Relaxed structures: P42/mnm GeO2(100) on Fm-3m ScN(100)

3 cells of GeO2(100) on 4 of ScN(100), with [010] along [001]; the film is strained by +4.4% and +2.4% in the plane and −3.2% along its normal. The learned potential PET-MAD placed the film on the substrate, for up to three pairs of terminations. DFT then relaxed up to 6 Å on each side of the interface, with the rest of the substrate held and the rest of the film rigid, and the same atoms of each slab alone.

The strained slab of P42/mnm GeO2(100) alone (24 Ge and 48 O atoms), relaxed in r2SCAN+rVV10:
72
Lattice="3.1844 3.1844 0 -6.3688 6.3688 0 0 0 30.24" pbc="T T F"
O -1.018 2.173 6.702
O -3.141 4.298 6.701
O -5.265 6.419 6.703
Ge 0.389 1.457 7.659
Ge -1.734 3.58 7.658
Ge -3.857 5.703 7.658
O 0.096 3.279 8.456
O -2.026 5.402 8.456
O -4.149 7.524 8.456
O -0.508 0.554 8.963
O -2.631 2.677 8.962
O -4.754 4.8 8.963
Ge 0.989 4.172 9.803
Ge -1.135 6.295 9.803
Ge -3.257 8.418 9.803
O 1.457 2.519 10.658
O -0.666 4.642 10.658
O -2.789 6.764 10.658
O -1.196 1.989 11.065
O -3.319 4.112 11.065
O -5.441 6.235 11.064
Ge 0.46 1.52 11.927
Ge -1.663 3.643 11.927
Ge -3.786 5.766 11.927
O -0.005 3.182 12.786
O -2.128 5.304 12.786
O -4.251 7.427 12.786
O 2.649 3.712 13.197
O 0.526 5.835 13.197
O -1.597 7.958 13.197
Ge 0.992 4.173 14.056
Ge -1.131 6.296 14.056
Ge -3.254 8.419 14.056
O 1.456 2.512 14.915
O -0.667 4.635 14.915
O -2.79 6.758 14.915
O -1.198 1.982 15.327
O -3.321 4.105 15.327
O -5.444 6.228 15.327
Ge 0.46 1.52 16.185
Ge -1.663 3.643 16.185
Ge -3.786 5.766 16.185
O -0.005 3.182 17.044
O -2.128 5.304 17.044
O -4.251 7.427 17.044
O 2.649 3.712 17.456
O 0.526 5.835 17.456
O -1.597 7.958 17.456
Ge 0.992 4.173 18.314
Ge -1.131 6.296 18.314
Ge -3.254 8.419 18.314
O 1.459 2.519 19.177
O -0.664 4.642 19.177
O -2.787 6.765 19.177
O -1.196 1.987 19.584
O -3.319 4.11 19.584
O -5.442 6.233 19.584
Ge 0.459 1.518 20.438
Ge -1.664 3.641 20.438
Ge -3.787 5.764 20.438
O 0.024 3.206 21.279
O -2.099 5.329 21.279
O -4.222 7.452 21.279
O -0.433 0.624 21.785
O -2.556 2.747 21.785
O -4.679 4.87 21.785
Ge 0.925 4.105 22.582
Ge -1.198 6.228 22.582
Ge -3.321 8.351 22.582
O 1.642 2.699 23.539
O -0.481 4.822 23.539
O -2.604 6.945 23.539
